Relaxed structures: amorphous Sn51Zn18In17Ga14 oxide

A learned potential made each cell by melting and quenching, and DFT then relaxed it at 0 K.

A cell of the glass, with its volume free (Ga5In7O63Sn19Zn7), relaxed in r2SCAN+rVV10:
101
Lattice="10.7816 0 0 0 10.7816 0 0 0 10.7816" pbc="T T T"
O 5.263 5.754 0.034
O 6.151 8.882 0.105
O 1.512 10.323 0.23
O 10.298 4.951 0.277
O 9.496 0.041 0.427
In 5.65 0.286 0.441
In 8.221 8.914 0.48
Zn 2.676 1.101 0.573
O 2.288 3.004 0.569
O 0.072 7.519 0.823
Sn 4.198 3.649 1.113
O 8.078 6.927 1.234
O 7.138 1.512 1.287
Sn 0.43 3.299 1.287
O 9.224 2.701 1.485
Ga 6.468 5.984 1.451
Ga 4.365 8.424 1.602
Zn 1.005 9.024 1.687
O 4.271 1.617 1.75
O 6.138 4.15 1.778
Sn 9.758 6.065 1.965
O 5.206 9.995 2.304
Sn 9.663 0.509 2.443
O 0.663 1.57 2.382
O 2.719 8.619 2.401
O 3.468 4.764 2.501
Sn 7.534 2.997 2.648
O 0.406 4.775 2.636
O 5.458 7.191 2.556
O 8.242 9.727 2.556
O 8.232 4.946 2.964
O 0.046 9.824 3.259
Zn 6.508 8.914 3.476
Sn 4.643 0.832 3.594
O 10.024 6.969 3.776
O 8.794 1.698 3.853
Zn 1.649 1.334 4.04
O 6.224 2.207 4.028
In 4.352 5.888 3.953
O 2.955 10.642 4.139
O 2.446 6.74 4.187
O 3.484 2.273 4.374
Sn 2.66 8.696 4.417
In 0.798 5.58 4.566
O 7.597 7.791 4.596
In 9.39 8.944 4.592
Sn 8.145 5.888 4.829
O 5.966 10.495 4.771
O 6.186 5.273 4.86
O 1.292 3.596 5.074
O 9.726 4.73 5.254
O 4.445 8.318 5.267
Sn 7.381 1.179 5.379
O 0.502 1.123 5.62
Ga 2.987 3.302 5.728
Sn 10.319 2.854 5.848
O 3.852 4.956 5.897
O 1.401 9.067 5.924
O 8.629 10.501 5.993
O 8.353 2.648 6.313
O 9.602 7.914 6.457
O 1.35 6.119 6.604
Sn 5.129 9.678 6.594
Ga 5.721 5 6.66
Zn 1.719 0.191 6.825
O 7.702 5.657 6.909
O 3.699 0.335 6.983
O 6.303 0.675 7.14
Sn 0.619 7.847 7.346
O 6.875 8.806 7.382
O 2.855 3.304 7.607
O 5.864 3.476 7.647
O 10.5 3.569 7.701
Zn 8.486 3.916 7.84
Sn 2.836 5.461 7.769
Sn 8.292 7.362 7.961
Sn 7.914 10.478 8.028
O 4.731 5.997 8.101
In 4.562 1.853 8.328
O 4.414 8.751 8.261
O 0.881 9.575 8.438
O 9.348 0.988 8.62
O 1.575 1.246 8.601
O 10.142 6.71 8.619
Ga 1.092 3.033 8.805
O 2.009 7.259 8.861
O 8.81 9.019 9.189
O 7.116 6.625 9.338
O 1.757 4.746 9.379
In 2.831 9.432 9.429
Zn 6.131 4.394 9.523
Sn 5.305 7.44 9.566
Sn 0.143 0.271 9.653
O 7.034 0.597 9.666
O 7.943 3.658 9.652
O 3.974 0.392 9.953
O 4.863 3.008 10.134
Sn 0.622 6.283 10.067
O 10.729 2.315 10.293
Sn 8.439 1.921 10.429
O 3.691 8.012 10.736

A cell of the glass, with its volume free (Ga6In6O65Sn20Zn7), relaxed in r2SCAN+rVV10:
104
Lattice="10.9251 0 0 0 10.9251 0 0 0 10.9251" pbc="T T T"
O 2.364 1.129 0.139
In 0.241 1.588 0.177
O 5.489 5.376 0.23
O 8.162 5.275 0.328
Sn 3.485 2.775 0.372
Sn 8.506 9.889 0.439
O 5.311 8.204 0.485
Sn 0.378 8.36 0.67
O 9.282 0.792 0.866
O 2.014 4.055 0.96
Sn 2.782 10.363 1.153
O 4.733 0.056 1.275
O 7.708 2.91 1.349
Sn 6.566 6.673 1.379
Zn 3.077 6.937 1.59
O 0.793 10.163 1.631
O 9.525 8.631 1.718
Ga 5.549 9.38 1.999
Ga 8.772 4.348 2.088
O 0.45 1.904 2.229
O 4.281 2.851 2.172
O 7.399 10.41 2.187
O 10.514 4.981 2.276
O 1.13 7.233 2.267
O 3.456 8.77 2.305
Zn 1.041 3.682 2.541
O 4.626 6.208 2.518
Sn 8.286 1.344 2.601
O 7.605 5.605 2.777
O 6.762 8.097 2.802
O 2.742 0.289 3.116
Sn 4.684 1.143 3.065
Sn 0.601 0.275 3.436
O 9.026 2.954 3.493
Sn 8.471 9.06 3.491
Sn 10.831 6.358 3.697
O 5.131 10.132 3.75
O 9.5 10.903 3.697
O 6.562 1.594 3.775
O 2.324 4.228 3.962
Sn 4.071 5.322 4.149
Sn 3.253 9.277 4.302
O 9.904 7.984 4.356
O 5.68 4.24 4.569
Zn 7.42 5.373 4.636
O 1.277 9.605 4.608
O 3.369 7.283 4.83
O 0.928 1.556 4.942
O 4.067 1.839 4.928
O 9.507 5.239 4.903
Ga 2.379 2.694 5.02
Zn 9.414 3.263 5.299
O 7.679 9.048 5.34
Zn 6.049 9.94 5.507
Sn 5.984 2.489 5.595
O 0.794 6.444 5.56
In 0.058 8.727 6.134
O 4.118 9.743 6.074
O 3.715 5.143 6.167
O 7.03 6.404 6.186
O 7.502 3.578 6.336
O 6.149 0.673 6.474
Sn 2.495 6.665 6.613
Zn 10.135 5.75 6.68
O 2.106 2.933 6.8
O 10.237 2.792 6.896
Ga 7.894 7.938 6.882
Ga 4.228 0.486 7.046
O 10.355 10.488 6.974
In 0.761 1.24 7.143
O 9.666 7.561 7.326
O 1.777 8.32 7.362
O 4.818 2.391 7.465
O 2.497 0.281 7.72
Sn 6.995 5.059 7.714
Sn 3.497 3.897 7.82
O 7.638 9.363 8.096
O 9.164 5.013 8.193
O 2.005 5.464 8.186
O 5.113 4.943 8.466
Ga 9.287 10.489 8.47
O 8.31 1.162 8.578
Sn 9.443 2.918 8.7
O 7.162 6.845 8.7
O 4.524 7.923 8.703
In 2.975 9.394 8.689
O 4.869 10.554 8.721
In 6.291 1.161 8.982
O 10.748 1.247 9.11
O 7.409 3.452 9.078
Sn 6.193 8.779 9.495
O 2.739 3.493 9.592
In 8.995 6.623 9.734
Zn 4.385 6.295 9.75
O 9.954 9.476 10.008
O 10.7 3.668 10.197
Sn 1.357 5.055 10.203
O 0.013 6.701 10.448
O 6.882 10.495 10.387
O 5.314 2.43 10.453
O 2.099 9.132 10.608
O 2.745 6.399 10.721
Sn 6.68 3.842 10.878
O 7.732 7.968 10.896

A cell of the glass, with its volume free (Ga5In7O63Sn19Zn7), relaxed in r2SCAN+rVV10:
101
Lattice="10.8241 0 0 0 10.8241 0 0 0 10.8241" pbc="T T T"
In 10.668 2.793 0.005
O 3.655 1.984 0.236
Sn 3.038 6.77 0.532
O 5.066 7.086 0.726
O 6.389 4.272 0.78
O 4.079 10.077 0.799
Sn 0.162 7.912 0.885
O 6.432 1.699 1.224
O 8.873 3.544 1.175
Ga 9.176 10.541 1.28
O 2.055 8.297 1.37
Sn 6.381 8.446 1.394
Sn 8.127 5.499 1.567
O 10.123 6.178 1.659
O 1.847 0.541 1.925
In 4.703 3.104 1.888
O 7.489 10.13 1.857
O 0.471 3.154 1.977
O 10.255 9.317 2.099
O 2.566 5.824 2.28
O 9.622 1.055 2.51
Zn 0.781 5.13 2.496
O 7.543 7.21 2.487
Ga 1.807 2.174 2.876
In 3.402 10.142 2.859
Sn 6.512 0.651 3.05
O 4.619 1.199 3.027
O 5.434 9.248 3.012
O 5.373 4.779 3.131
Sn 9.39 2.985 3.244
O 3.066 3.433 3.244
O 8.218 4.815 3.486
O 7.385 2.355 3.746
In 0.174 10.436 3.705
O 1.783 9.151 3.896
Sn 3.655 5.417 3.992
O 10.754 4.416 4.114
Zn 8.402 6.672 4.248
O 1.205 1.33 4.42
In 6.543 3.998 4.76
O 4.357 7.335 4.769
O 2.024 6.342 4.928
O 6.898 10.705 4.879
O 3.946 10.049 4.983
O 9.601 2.1 5.073
Sn 5.676 8.975 5.078
Ga 2.657 8.157 5.164
O 9.565 10.041 5.202
O 9.919 7.005 5.444
O 7.289 7.827 5.46
O 4.582 4.409 5.589
Sn 0.424 5.453 5.792
Sn 8.397 0.766 6.037
O 1.798 3.792 5.957
Sn 0.52 2.206 6.157
O 7.583 5.012 6.299
O 4.822 1.493 6.476
Sn 9.117 8.577 6.537
Sn 3.519 3.032 6.577
O 7.512 2.384 6.876
O 2.481 8.95 6.851
Sn 3.647 10.681 6.92
O 2.229 1.397 7.007
O 10.351 3.952 6.976
Zn 6.691 6.563 6.99
O 5.315 9.389 7.086
O 10.211 1.059 7.368
O 8.13 10.202 7.467
O 1.033 6.246 7.564
Sn 8.514 3.949 7.809
O 8.134 7.536 7.913
O 10.603 9.024 7.855
Zn 5.843 2.287 7.994
O 4.22 3.44 8.355
O 5.547 6.65 8.482
In 1.575 8.076 8.508
O 6.817 4.046 9.046
In 4.942 8.64 8.996
O 3.711 10.592 8.997
Sn 10.592 10.72 8.97
Ga 0.467 5.349 9.056
O 9.444 5.398 9.094
Zn 7.547 10.42 9.261
O 9.073 2.733 9.432
O 6.501 1.27 9.493
Ga 8.736 7.076 9.528
O 3.283 7.637 9.546
O 1.199 3.877 9.737
Zn 3.036 3.379 9.849
O 0.954 1.259 9.95
Sn 5.683 5.51 10.088
O 1.114 9.578 10.05
O 9.136 0.251 10.339
O 1.045 6.633 10.322
O 6.441 9.243 10.316
O 9.48 8.382 10.509
Sn 7.432 2.745 10.623
Sn 2.49 0.16 10.745
O 3.844 4.963 10.729
O 7.465 6.441 10.712
Zn 5.24 0.584 10.812

A cell of the glass, with its volume free (Ga6In6O62Sn19Zn6), relaxed in r2SCAN+rVV10:
99
Lattice="10.8096 0 0 0 10.8096 0 0 0 10.8096" pbc="T T T"
O 4.301 3.263 0.05
Sn 4.143 10.534 0.029
O 10.572 7.805 0.059
O 5.874 0.799 0.435
O 5.054 6.594 0.357
O 8.348 2.38 0.747
O 10.149 4.241 1.002
O 0.185 0.489 1.072
O 6.773 4.567 1.098
O 2.282 4.269 1.195
Zn 3.563 5.741 1.23
Zn 9.092 0.643 1.448
O 3.096 0.913 1.388
In 1.404 7.95 1.475
O 7.481 8.517 1.533
Sn 6.688 6.645 1.584
O 4.773 9.539 1.757
Sn 3.615 2.81 1.957
Sn 8.338 3.937 2.18
Sn 6.112 0.094 2.405
O 0.398 6.216 2.374
Sn 0.747 4.191 2.535
Sn 1.508 0.468 2.588
O 3.125 7 2.673
O 8.453 5.956 2.816
O 2.002 9.368 2.797
O 5.215 1.867 2.901
O 1.748 2.396 2.88
O 8.01 0.35 2.95
O 4.291 4.281 3.191
O 9.873 3.237 3.405
O 10.125 8.7 3.423
O 5.901 6.912 3.459
In 4.295 8.477 3.601
Ga 10.049 6.858 3.683
O 7.231 3.714 3.84
Zn 3.059 5.674 4.03
O 5.611 10.073 4.214
O 1.535 4.519 4.309
Zn 8.955 10.046 4.272
O 0.709 0.06 4.38
Ga 1.021 8.947 4.487
Sn 5.379 3.136 4.558
In 7.236 5.732 4.661
O 0.848 7.112 4.888
Ga 9.707 2.538 5.111
O 3.497 2.46 5.224
O 2.835 8.793 5.177
O 9.153 6.436 5.368
O 9.232 0.818 5.659
O 7.891 9.081 5.689
O 6.192 1.724 5.757
Ga 2.01 3.597 5.891
O 5.851 4.751 5.856
O 0.556 2.332 6.003
O 3.223 5.677 5.977
Sn 6.236 10.163 6.134
O 10.65 9.189 6.23
O 8.71 3.615 6.282
Sn 0.316 0.352 6.404
O 5.182 8.359 6.431
Zn 4.941 6.382 6.568
Sn 1.623 6.648 6.657
Ga 3.486 1.384 6.771
O 0.757 4.805 6.755
Sn 9.101 8.006 6.88
Ga 3.474 9.267 6.855
O 2.178 0.04 6.974
O 4.596 10.788 7.084
Sn 9.654 5.11 7.173
In 7.225 2.482 7.359
O 2.953 2.952 7.591
O 7.999 6.274 7.552
O 7.14 0.316 7.727
O 10.672 6.926 7.813
O 2.653 7.898 7.92
O 10.75 0.003 8.51
O 4.961 6.179 8.487
O 8.937 2.011 8.744
O 8.594 8.806 8.669
Sn 8.736 0.019 8.795
O 6.666 3.536 9.034
O 2.068 5.029 9.108
O 9.769 4.748 9.17
In 6.781 5.577 9.187
O 4.747 9.188 9.511
O 3.07 1.082 9.556
Sn 2.733 3.236 9.552
Sn 3.899 7.424 9.587
In 0.511 6.129 9.859
Sn 1.217 0.355 10.041
O 0.835 2.389 9.976
Sn 9.757 3.07 10.213
O 7.855 6.578 10.599
O 2.203 9.607 10.748
O 8.713 10.386 10.703
Zn 6.25 2.737 10.792
O 2.366 6.915 10.764
Sn 8.678 8.374 10.76

A cell of the glass, with its volume free (Ga5In7O65Sn20Zn7), relaxed in r2SCAN+rVV10:
104
Lattice="10.9013 0 0 0 10.9013 0 0 0 10.9013" pbc="T T T"
Sn 7.516 1.309 0.028
Ga 9.926 3.58 0.027
O 6.273 2.736 0.111
Sn 1.45 0.75 0.215
Sn 2.717 6.01 0.2
O 6.644 7.931 0.247
O 2.712 9.969 0.175
O 5.526 10.868 0.433
O 1.144 7.392 0.722
O 9.901 5.29 0.767
O 8.969 2.315 1.129
O 8.16 10.611 1.418
Sn 5.723 6.47 1.489
Sn 6.516 9.505 1.528
O 3.623 7.212 1.577
O 2.489 1.597 1.723
Ga 3.194 3.34 1.739
O 1.955 4.861 1.724
O 9.285 7.759 1.691
O 0.541 10.457 1.731
O 7.249 5.277 1.941
In 2.198 8.843 1.889
Zn 4.377 0.693 2.15
O 4.817 2.538 2.306
Ga 8.811 6.041 2.51
In 9.647 9.626 2.643
O 4.771 5.103 2.66
O 0.298 2.537 2.78
O 5.945 8.033 2.751
Sn 9.258 2.312 3.111
O 3.141 10.347 3.088
O 5.865 10.597 3.183
In 1.34 0.736 3.358
Sn 0.722 4.34 3.537
O 9.524 4.378 3.463
In 3.127 5.992 3.511
Sn 5.875 3.586 3.584
O 7.392 2.186 3.684
O 2.71 3.69 3.672
O 0.982 6.286 3.843
O 9.962 0.586 4.025
O 2.823 8.015 3.978
O 0.127 9.09 4.12
In 4.636 9.115 4.162
O 8.657 6.723 4.258
Zn 7.095 0.359 4.529
O 8.28 9.617 4.635
O 6.613 4.816 4.914
O 2.065 1.349 5.148
O 4.892 2.696 5.22
Zn 8.526 4.924 5.194
Sn 1.22 7.815 5.268
O 5.77 7.747 5.431
O 0.922 3.818 5.475
O 3.527 5.385 5.549
Ga 9.99 10.116 5.538
Sn 2.909 3.258 5.676
Sn 7.789 7.873 5.682
Zn 5.426 5.793 5.999
O 4.49 10.202 5.971
O 1.053 9.792 6.257
O 7.092 0.729 6.391
O 9.696 8.329 6.439
Sn 2.756 0.067 6.472
O 8.849 3.464 6.483
O 0.751 6.43 6.691
O 2.866 7.916 6.66
O 8.195 6.14 6.904
Sn 5.546 1.793 6.987
Zn 10.737 3.686 6.993
Zn 4.752 8.533 7.121
O 3.527 1.79 7.189
O 9.876 10.826 7.334
Sn 2.784 6.114 7.486
O 2.808 4.106 7.581
O 7.027 8.524 7.639
O 4.915 6.34 7.822
Sn 9.969 6.863 7.825
O 0.473 2.187 8.022
O 6.176 3.427 7.958
Zn 7.239 10.415 7.991
Sn 8.099 4.296 8.139
Sn 0.541 9.806 8.29
O 2.522 10.246 8.323
O 10.075 4.968 8.515
O 5.544 0.508 8.58
Ga 9.844 1.315 8.707
O 0.332 8.018 9.026
O 4.787 8.725 9.118
In 2.041 3.088 9.191
Sn 6.302 7.285 9.209
O 1.967 5.859 9.316
O 8.287 0.337 9.408
O 8.873 2.858 9.489
O 7.073 5.391 9.467
O 8.823 7.387 9.482
Sn 4.121 10.553 9.724
O 0.045 0.1 9.819
In 5.365 4.089 9.839
O 3.005 1.383 9.949
O 4.869 6.065 10.57
O 0.651 2.711 10.771
O 3.426 3.947 10.762
Sn 10.211 7.162 10.881

A cell of the glass, with its volume free (Ga6In6O65Sn20Zn7), relaxed in r2SCAN+rVV10:
104
Lattice="10.9056 0 0 0 10.9056 0 0 0 10.9056" pbc="T T T"
O 0.757 0.747 0.151
O 6.466 9.375 0.318
Zn 2.886 5.271 0.379
In 5.572 0.348 0.511
O 1.056 4.347 0.541
Sn 5.701 7.515 0.487
Sn 0.067 7.66 0.453
Zn 8.204 5.379 0.601
O 4.925 5.474 0.662
Ga 2.389 0.338 0.934
O 7.377 3.687 0.934
O 1.85 6.982 0.962
O 10.584 9.535 1.105
Sn 0.476 2.519 1.344
O 8.39 1.015 1.401
O 5.048 2.332 1.366
O 2.407 2.093 1.49
O 7.177 6.677 1.613
O 9.865 6.453 1.692
O 4.651 7.973 2.321
Sn 9.523 10.65 2.437
In 6.873 2.184 2.533
O 2.965 4.788 2.472
O 5.931 0.162 2.63
In 1.035 5.596 2.632
O 2.302 10.336 2.593
O 10.638 3.866 2.744
Zn 4.603 5.797 2.682
O 8.194 9.118 2.74
O 0.033 1.234 2.827
Zn 3.644 2.888 2.751
Sn 8.474 7.047 3.152
O 1.008 7.747 3.233
Sn 2.943 8.661 3.467
Sn 6.26 9.34 3.5
O 5.564 3.189 3.88
O 8.093 5.08 3.947
O 8.336 1.954 4.024
Sn 1.333 0.468 4.227
O 2.835 1.79 4.247
O 6.799 7.457 4.223
O 10.388 10.198 4.186
Sn 9.426 3.605 4.297
O 4.991 5.737 4.563
O 4.568 9.336 4.633
O 0.346 5.481 4.742
O 2.758 7.158 4.868
O 9.397 7.591 4.927
O 1.919 9.564 5.127
Sn 6.347 4.474 5.208
Sn 0.646 7.494 5.196
Zn 4.212 2.269 5.447
O 7.132 9.699 5.417
Zn 7.454 1.539 5.845
O 10.549 3.005 5.811
Ga 4.255 6.853 5.787
In 9.261 9.749 5.849
O 5.643 1.022 5.866
Ga 7.336 7.694 6
O 7.864 3.502 6.127
O 0.9 0.785 6.21
O 2.533 3.733 6.473
Sn 0.737 4.549 6.537
Sn 5.301 10.129 6.533
O 5.157 3.591 6.628
O 8.896 0.635 6.731
O 5.48 7.977 6.733
O 7.012 5.939 6.822
O 0.046 8.739 6.752
O 1.233 6.475 7.052
Sn 1.626 10.036 7.205
O 9.782 5.338 7.268
O 8.346 8.392 7.443
O 3.529 10.534 7.416
Sn 10.4 1.679 7.497
O 4.031 6.06 7.466
Sn 3.749 4.021 8.005
Sn 8.089 4.408 7.982
In 10.027 7.264 8.121
O 0.582 3.322 8.296
Sn 5.733 6.665 8.428
O 0.371 0.093 8.518
O 5.88 9.97 8.46
O 8.849 2.643 8.581
Ga 2.223 6.822 8.671
O 2.153 8.652 8.681
O 6.276 4.692 9.017
Zn 3.98 9.536 9.21
O 2.633 5.165 9.326
In 7.646 9.369 9.385
O 4.111 2.967 9.606
O 0.413 6.427 9.626
O 8.962 5.244 9.727
O 7.092 7.283 9.736
O 8.859 0.112 9.784
Sn 10.8 4.399 9.834
O 4.434 7.572 9.754
O 9.951 8.59 9.795
O 6.588 1.733 10.165
Ga 10.558 10.438 10.177
Ga 8.418 1.812 10.452
Sn 5.662 3.531 10.73
O 9.936 2.851 10.898
O 3.72 10.514 10.863
